Relaxed structures from a DFT study of gaseous SiCl3Br; name: bromotrichlorosilane

They can include metastable forms and fragments. An ion may have rearranged or come apart. Learned potentials proposed many of the starting structures.

The cation of SiCl3Br (1 Br, 3 Cl and 1 Si atoms, charge +1, doublet), relaxed in ωB97X-D3(BJ):
5
pbc="F F F"
Si 0.156 -0.154 0.131
Cl 1.463 -1.255 -0.839
Cl 0.417 1.86 -0.065
Cl -0.359 -0.749 1.931
Br -1.677 0.299 -1.157

The anion of SiCl3Br (1 Br, 3 Cl and 1 Si atoms, charge -1, doublet), relaxed in ωB97X-D3(BJ):
5
pbc="F F F"
Si -0.108 0.284 -0.109
Cl 1.412 -0.918 -0.932
Cl 1.152 1.984 0.546
Cl -0.444 -0.586 1.779
Br -2.013 -0.764 -1.284
